Relaxed point defects in TeSb2Ba4 (I-42d)

Each is one defect in a periodic cell, named by the atoms that it adds and removes. Nearby atoms may have rearranged, and its site needn't be the most stable one. Unless it was free, the lattice is the bulk crystal's, which may come from another functional.

One Te vacancy (Ba32Sb16Te7, charge +2), relaxed in r2SCAN+rVV10:
55
Lattice="0 -10.4544 10.4208 10.4544 0 10.4208 -10.4544 0 10.4208" pbc="T T T"
Ba -0.804 -1.902 3.319
Sb -1.354 -2.636 6.548
Ba 1.834 -0.788 7.193
Te -5.189 -0.017 7.769
Ba -4.445 -3.406 8.401
Sb 2.602 -3.879 9.111
Ba 0.851 -6.891 9.837
Ba -0.79 -3.344 9.851
Te 0.002 0 10.417
Ba -6.871 -0.838 11.007
Ba 3.352 -0.786 10.983
Sb 3.806 -7.874 11.687
Sb -3.869 -2.611 11.716
Sb 6.655 -2.582 11.685
Ba -3.349 -5.991 12.439
Ba -7.098 -4.465 12.439
Ba 3.402 -4.441 12.426
Te 0.018 -5.198 13.072
Ba -0.764 -1.828 13.639
Ba 0.809 -8.554 13.74
Sb -2.554 -9.126 14.255
Sb 2.646 -1.359 14.282
Sb -7.895 -1.331 14.257
Ba -5.968 -8.611 15.021
Ba 4.451 -8.597 15.01
Ba 6.012 -1.86 15.01
Ba -4.48 -1.846 15.018
Te -5.226 -5.228 15.624
Te 5.23 -5.228 15.626
Ba -1.835 -5.954 16.23
Ba 8.607 -6.001 16.247
Ba -8.615 -4.502 16.23
Ba 1.852 -4.456 16.245
Sb -9.124 -7.908 17.001
Sb 1.361 -7.821 16.969
Sb -1.322 -2.55 17.001
Ba 1.924 -0.817 17.513
Ba -1.83 -9.671 17.612
Te 5.194 -10.441 18.189
Ba -5.973 -7.097 18.811
Ba 4.449 -7.049 18.823
Ba -4.476 -3.36 18.81
Sb -2.597 -6.577 19.532
Sb 7.881 -6.665 19.575
Sb 2.579 -3.794 19.575
Ba 0.796 -7.112 20.271
Ba -0.847 -3.564 20.258
Ba -3.347 -9.674 21.403
Ba 6.877 -9.616 21.425
Sb 3.874 -7.848 22.137
Ba -3.396 -6.016 22.849
Te -0.011 -5.258 23.492
Ba 0.773 -8.628 24.059
Sb -2.638 -9.099 24.702
Ba -1.918 -9.641 27.935

One Sb vacancy (Ba32Sb15Te8, charge +3), relaxed in r2SCAN+rVV10:
55
Lattice="0 -10.4544 10.4208 10.4544 0 10.4208 -10.4544 0 10.4208" pbc="T T T"
Ba -0.74 -1.841 3.201
Sb -1.343 -2.609 6.512
Ba 1.826 -0.809 7.237
Ba -4.441 -3.403 8.378
Sb 2.652 -4.014 9.167
Ba 0.596 -7.028 9.713
Ba -0.753 -3.384 9.82
Te 0.062 -0.03 10.413
Te 0.119 -10.368 10.461
Ba -7.012 -1 10.92
Ba 3.421 -0.715 10.991
Sb -3.832 -2.666 11.7
Sb 6.622 -2.57 11.739
Ba -3.349 -6.025 12.438
Ba -7.035 -4.504 12.459
Ba 3.437 -4.227 12.519
Te 0.116 -5.316 12.998
Ba -0.745 -1.906 13.613
Ba 0.589 -8.661 13.734
Sb 2.621 -1.347 14.305
Sb -7.797 -1.228 14.28
Sb -2.671 -9.113 14.352
Ba -6.048 -8.634 14.977
Ba -4.428 -1.864 14.994
Ba 6.027 -1.829 15.051
Ba 4.402 -8.696 15.295
Te 5.176 -5.274 15.516
Te -5.234 -5.238 15.629
Ba 8.587 -5.98 16.219
Ba -8.628 -4.438 16.212
Ba -1.862 -5.988 16.292
Ba 1.818 -4.481 16.257
Sb -1.347 -2.602 16.93
Sb 1.301 -7.858 16.979
Ba -1.878 -9.685 17.637
Ba 1.819 -0.762 17.606
Te 5.214 -10.444 18.245
Te -5.285 -10.399 18.361
Ba -6.041 -6.983 18.576
Ba 4.417 -7.035 18.884
Ba -4.444 -3.372 18.86
Sb 7.791 -6.573 19.505
Sb -2.732 -6.61 19.621
Sb 2.614 -3.881 19.559
Ba -0.759 -3.313 20.244
Ba 0.741 -7.067 20.268
Ba -3.2 -9.806 21.364
Ba 7.101 -9.676 21.417
Sb 3.877 -7.837 22.142
Ba -3.194 -5.883 22.917
Te 0.065 -5.204 23.459
Ba 0.727 -8.63 24.011
Sb -2.748 -9.065 24.655
Sb 1.296 -7.833 27.306
Ba -1.878 -9.671 27.986

One Sb vacancy (Ba32Sb15Te8, charge +1), relaxed in r2SCAN+rVV10:
55
Lattice="0 -10.4544 10.4208 10.4544 0 10.4208 -10.4544 0 10.4208" pbc="T T T"
Ba -0.758 -1.845 3.2
Sb -1.343 -2.607 6.514
Ba 1.847 -0.788 7.218
Ba -4.453 -3.385 8.402
Sb 2.621 -3.933 9.145
Ba 0.7 -7.072 9.797
Ba -0.768 -3.377 9.824
Te 0.019 -10.435 10.433
Te 0.03 -0.013 10.415
Ba -7.034 -0.772 11.005
Ba 3.405 -0.754 11.013
Sb -3.868 -2.623 11.715
Sb 6.588 -2.606 11.732
Ba -3.376 -6.012 12.43
Ba -7.06 -4.465 12.43
Ba 3.406 -4.444 12.445
Te 0.031 -5.251 13.018
Ba -0.759 -1.864 13.625
Ba 0.684 -8.632 13.651
Sb -2.643 -9.107 14.33
Sb 2.622 -1.365 14.318
Sb -7.828 -1.306 14.311
Ba -6.019 -8.61 15.019
Ba 4.406 -8.608 15
Ba -4.445 -1.853 15.02
Ba 6.012 -1.842 15.04
Te -5.234 -5.236 15.642
Te 5.214 -5.245 15.596
Ba -1.857 -5.987 16.249
Ba 8.607 -5.991 16.23
Ba -8.613 -4.457 16.226
Ba 1.832 -4.472 16.239
Sb 1.335 -7.857 16.931
Sb -9.12 -7.842 16.932
Sb -1.348 -2.608 16.933
Ba -1.86 -9.676 17.626
Ba 1.841 -0.775 17.626
Te 5.22 -10.444 18.217
Te -5.242 -10.434 18.281
Ba 4.452 -7.06 18.838
Ba -4.458 -3.379 18.836
Ba -6.033 -7.073 18.858
Sb 7.831 -6.574 19.528
Sb 2.617 -3.867 19.547
Sb -2.651 -6.587 19.563
Ba 0.772 -7.068 20.242
Ba -0.769 -3.358 20.241
Ba -3.286 -9.723 21.406
Ba 7.071 -9.683 21.428
Sb 3.875 -7.837 22.14
Ba -3.308 -5.954 22.87
Te 0.021 -5.224 23.45
Ba 0.756 -8.62 24.042
Sb -2.663 -9.094 24.71
Ba -1.862 -9.679 28.027

One Ba vacancy (Ba31Sb16Te8, charge -2), relaxed in r2SCAN+rVV10:
55
Lattice="0 -10.4544 10.4208 10.4544 0 10.4208 -10.4544 0 10.4208" pbc="T T T"
Ba -0.763 -1.794 3.193
Sb -1.335 -2.578 6.526
Ba 1.833 -0.744 7.209
Ba -4.401 -3.407 8.41
Sb 2.615 -3.891 9.112
Ba 0.728 -7.129 9.76
Ba -0.76 -3.392 9.826
Te 0.006 -0.073 10.411
Ba -7.05 -0.767 11.017
Ba 3.379 -0.75 11.022
Sb 3.854 -7.835 11.731
Sb -3.868 -2.625 11.74
Sb 6.594 -2.632 11.736
Ba -3.374 -6.013 12.435
Ba -7.112 -4.488 12.374
Ba 3.378 -4.45 12.417
Te 0.003 -5.212 13.004
Ba 0.756 -8.594 13.589
Ba -0.74 -1.806 13.637
Sb -7.821 -1.352 14.325
Sb 2.637 -1.343 14.319
Sb -2.602 -9.11 14.365
Ba -4.45 -1.857 15.027
Ba 6.023 -1.838 15.045
Ba -6.008 -8.613 15.099
Ba 4.445 -8.585 15.066
Te -5.232 -5.217 15.629
Te 5.225 -5.219 15.633
Ba -1.837 -6.006 16.247
Ba 8.599 -5.983 16.23
Ba -8.61 -4.453 16.223
Ba 1.85 -4.467 16.233
Sb 1.325 -7.833 16.852
Sb -1.337 -2.634 16.957
Ba 1.855 -0.779 17.626
Ba -1.739 -9.577 17.73
Te -5.192 -10.444 18.245
Te 5.203 -10.428 18.251
Ba -6.026 -7.074 18.844
Ba -4.427 -3.385 18.854
Ba 4.069 -7.051 18.99
Sb -2.705 -6.606 19.517
Sb 7.773 -6.609 19.526
Sb 2.733 -3.724 19.489
Ba -0.619 -3.781 20.215
Te -0.003 -0.084 20.814
Ba -3.363 -9.691 21.423
Ba 7.08 -9.7 21.453
Sb 3.991 -7.868 22.271
Ba -3.377 -6.014 22.822
Te -0.036 -5.122 23.562
Ba 0.761 -8.466 23.715
Sb -2.603 -9.101 24.73
Sb 1.308 -7.853 27.273
Ba -1.864 -9.693 28.041

One interstitial Te atom (Ba32Sb16Te9, charge -2), relaxed in r2SCAN+rVV10:
57
Lattice="0 -10.4544 10.4208 10.4544 0 10.4208 -10.4544 0 10.4208" pbc="T T T"
Ba -0.691 -1.854 3.164
Sb -1.27 -2.614 6.507
Ba 1.85 -0.781 7.211
Ba -4.276 -3.359 8.538
Sb 2.611 -3.868 9.157
Ba 0.801 -7.068 9.83
Ba -0.728 -3.371 9.851
Te -0.014 -10.429 10.459
Ba -7.058 -0.804 10.975
Ba 3.371 -0.726 10.952
Sb 6.587 -2.631 11.606
Sb 3.838 -7.827 11.734
Sb -3.872 -2.613 11.809
Ba -3.406 -6.022 12.428
Ba -7.087 -4.48 12.487
Ba 3.394 -4.389 12.533
Te -0.02 -5.246 13.014
Ba 0.784 -8.609 13.621
Ba -0.798 -1.835 13.593
Sb 2.433 -1.184 14.075
Sb -2.601 -9.096 14.308
Sb -7.827 -1.363 14.325
Ba 6.264 -1.87 14.861
Ba 4.467 -8.691 14.996
Ba -6.037 -8.741 15.072
Ba -4.451 -1.88 15.055
Te 5.437 -5.523 15.404
Te -5.244 -5.283 15.646
Ba -1.892 -6.019 16.209
Ba 8.66 -6.029 16.222
Ba -8.599 -4.458 16.252
Ba 1.584 -4.543 16.256
Te 3.969 -2.628 16.837
Sb 1.344 -7.905 16.946
Sb -9.097 -7.793 16.933
Sb -1.45 -2.611 16.936
Ba -1.839 -9.661 17.642
Ba 1.653 -0.694 17.659
Te 5.221 -10.399 18.225
Te -5.093 -10.207 18.5
Ba 4.442 -6.937 18.775
Ba -4.479 -3.367 18.791
Ba -5.974 -6.997 18.884
Sb -2.575 -6.534 19.512
Sb 7.87 -6.59 19.557
Sb 2.449 -3.985 19.765
Ba 0.776 -7.071 20.259
Ba -0.813 -3.39 20.26
Te -0.042 -10.449 20.771
Ba 7.042 -9.677 21.421
Ba -3.37 -9.675 21.474
Sb 3.917 -7.828 22.141
Ba -3.362 -6.027 22.818
Te -0.025 -5.225 23.514
Ba 0.752 -8.603 24.021
Sb -2.585 -9.163 24.778
Ba -1.881 -9.663 28.064

One interstitial Ba atom (Ba33Sb16Te8, charge +2), relaxed in r2SCAN+rVV10:
57
Lattice="0 -10.4544 10.4208 10.4544 0 10.4208 -10.4544 0 10.4208" pbc="T T T"
Te 0.011 -0.008 0.031
Ba -0.615 -1.86 3.172
Sb -1.413 -2.615 6.512
Ba 1.829 -0.801 7.216
Te 5.18 0.001 7.824
Ba -4.106 -3.583 8.776
Sb 2.635 -3.862 9.12
Ba 0.788 -7.073 9.837
Ba -0.633 -3.354 9.854
Te 0.01 -0.005 10.442
Ba -7.036 -0.759 11.043
Ba 3.403 -0.754 10.994
Sb 6.637 -2.635 11.57
Sb 3.869 -7.832 11.727
Sb -3.809 -2.607 11.863
Ba 3.401 -4.451 12.415
Ba -3.378 -6.033 12.459
Ba -7.062 -4.46 12.456
Te 0.004 -5.223 13.012
Ba 0.77 -8.614 13.606
Ba -0.771 -1.813 13.63
Sb -2.609 -9.074 14.304
Sb -7.808 -1.36 14.336
Sb 2.648 -1.318 14.353
Ba 6.358 -1.69 14.655
Ba 4.424 -8.665 15.002
Ba -6.039 -8.578 15.057
Ba -4.457 -1.842 15.087
Te 5.21 -5.317 15.529
Te -5.278 -5.228 15.622
Ba -1.981 -6.02 16.222
Ba 8.608 -5.994 16.203
Ba 1.504 -4.698 16.169
Ba -8.629 -4.434 16.233
Sb 1.294 -7.93 16.946
Sb -9.158 -7.76 16.92
Sb -1.363 -2.611 16.935
Ba 4.121 -2.601 16.939
Ba -1.865 -9.683 17.645
Ba 1.497 -0.536 17.714
Te -5.254 -10.349 18.361
Ba 4.429 -7.1 18.806
Ba -4.472 -3.391 18.767
Ba -6.014 -7.005 18.864
Sb -2.61 -6.587 19.518
Sb 2.644 -3.905 19.52
Sb 7.862 -6.62 19.56
Ba 0.759 -7.113 20.247
Ba -0.786 -3.408 20.237
Ba 7.077 -9.671 21.396
Ba -3.369 -9.679 21.471
Sb 3.881 -7.836 22.14
Ba -3.372 -6.017 22.808
Te 0.006 -5.219 23.431
Ba 0.749 -8.57 24.034
Sb -2.622 -9.096 24.762
Ba -1.989 -9.644 28.049
